Relaxed surfaces of MnCr2O4 (Fd-3m)

Miller indices refer to the conventional cell with roughly a = 8.5 Å. A slab's termination, or an adsorbate's site, needn't be the most stable one. Unless it was free, the lattice is the bulk crystal's, which may come from another functional.

A (100) slab (24 Cr, 12 Mn and 48 O atoms, net moment 12 μB), relaxed in r2SCAN+U:
84
Lattice="8.4502 0 0 0 8.4502 0 0 0 26.9553" pbc="T T F"
O 2.201 0.14 8.054
O 4.04 1.98 8.122
O 6.529 4.469 8.123
O 8.369 6.309 8.054
Mn 0.006 0.053 8.297
Cr 4.213 0.095 8.298
Cr 2.154 2.153 8.298
O 0.149 2.253 8.312
O 1.969 4.197 8.311
Cr 8.414 4.296 8.298
Mn 2.114 6.395 8.295
Cr 6.356 6.355 8.298
O 4.312 6.54 8.311
O 6.256 8.36 8.312
Mn 5.284 3.225 9.083
O 1.981 2.282 10.198
O 0.137 4.168 10.198
O 6.227 6.528 10.198
O 4.341 8.372 10.198
Cr 6.328 0.088 10.315
Cr 8.421 2.181 10.315
Cr 2.147 4.268 10.315
Cr 4.241 6.361 10.315
O 8.296 0.213 10.385
O 6.431 2.077 10.424
O 4.137 4.372 10.424
O 2.273 6.236 10.385
Mn 3.166 1.106 11.369
Mn 7.403 5.343 11.369
O 6.455 0.184 12.298
O 8.325 2.054 12.298
O 2.244 4.395 12.298
O 4.114 6.265 12.298
Cr 0.005 0.054 12.382
Cr 6.331 2.178 12.418
Cr 4.237 4.271 12.418
Cr 2.113 6.395 12.382
O 0.126 6.517 12.52
O 1.992 8.383 12.52
O 4.341 2.281 12.554
O 6.227 4.168 12.554
Mn 1.059 3.224 13.466
Mn 5.284 7.45 13.466
O 6.217 2.291 14.412
O 4.351 4.157 14.412
O 2.002 6.506 14.378
O 0.116 8.393 14.378
Cr 2.106 0.046 14.514
Cr 0.012 6.403 14.514
O 4.1 0.17 14.634
O 2.23 2.04 14.634
Cr 4.23 2.17 14.55
Cr 6.338 4.279 14.55
O 8.339 4.409 14.634
O 6.469 6.279 14.634
Mn 7.391 1.118 15.563
Mn 3.178 5.331 15.563
O 2.206 0.146 16.508
O 4.07 2.011 16.547
O 6.498 4.438 16.547
O 8.362 6.303 16.508
Cr 4.196 0.043 16.617
Cr 2.103 2.136 16.617
Cr 0.016 4.313 16.617
Cr 6.372 6.406 16.617
O 0.116 2.303 16.734
O 2.002 4.147 16.734
O 4.362 6.507 16.734
O 6.206 8.393 16.734
Mn 1.059 7.45 17.849
Cr 6.379 0.071 18.634
Cr 8.437 2.13 18.634
Mn 4.23 2.17 18.637
O 2.031 2.315 18.621
O 0.087 4.135 18.62
Cr 2.131 4.32 18.634
Mn 6.337 4.278 18.635
Cr 4.189 6.378 18.634
O 6.194 6.478 18.62
O 4.374 8.422 18.621
O 8.265 0.244 18.81
O 2.304 6.205 18.81
O 6.425 2.083 18.878
O 4.143 4.365 18.878

A (100) slab (12 Cr, 6 Mn and 24 O atoms, net moment 6 μB), relaxed in r2SCAN+U with the first 14 atoms held:
42
Lattice="5.9752 0 0 0 5.9752 0 0 0 26.0185" pbc="T T F"
O 3.157 2.988 11.365
O 5.806 2.988 11.365
Cr 4.481 1.494 11.485
Cr 4.481 4.481 11.485
O 3.157 0 11.604
O 5.806 0 11.604
Mn 1.494 2.988 12.541
O 4.481 1.325 13.478
O 4.481 4.65 13.478
Cr 0 0 13.597
Cr 2.988 0 13.597
O 1.494 1.325 13.717
O 1.494 4.65 13.717
Mn 4.481 2.988 14.653
O 0.255 0 7.243
O 2.733 0 7.243
Cr 1.494 1.456 7.392
O 0.254 2.988 7.438
O 2.734 2.988 7.438
Cr 1.494 4.519 7.392
Mn 4.481 0 8.167
O 1.494 1.675 9.3
Cr 3.011 2.988 9.338
Cr 5.952 2.988 9.338
O 1.494 4.3 9.3
O 4.481 1.645 9.508
O 4.481 4.33 9.508
Mn 1.494 0 10.411
O 0.177 0 15.625
O 2.81 0 15.625
Cr 1.494 1.484 15.682
Cr 1.494 4.491 15.682
O 0.184 2.988 15.821
O 2.804 2.988 15.821
Mn 4.481 0 16.836
O 1.494 1.712 17.744
Cr 3.06 2.988 17.731
Cr 5.903 2.988 17.731
O 1.494 4.263 17.744
O 4.481 1.721 17.88
O 4.481 4.254 17.88
Mn 1.494 0 18.523
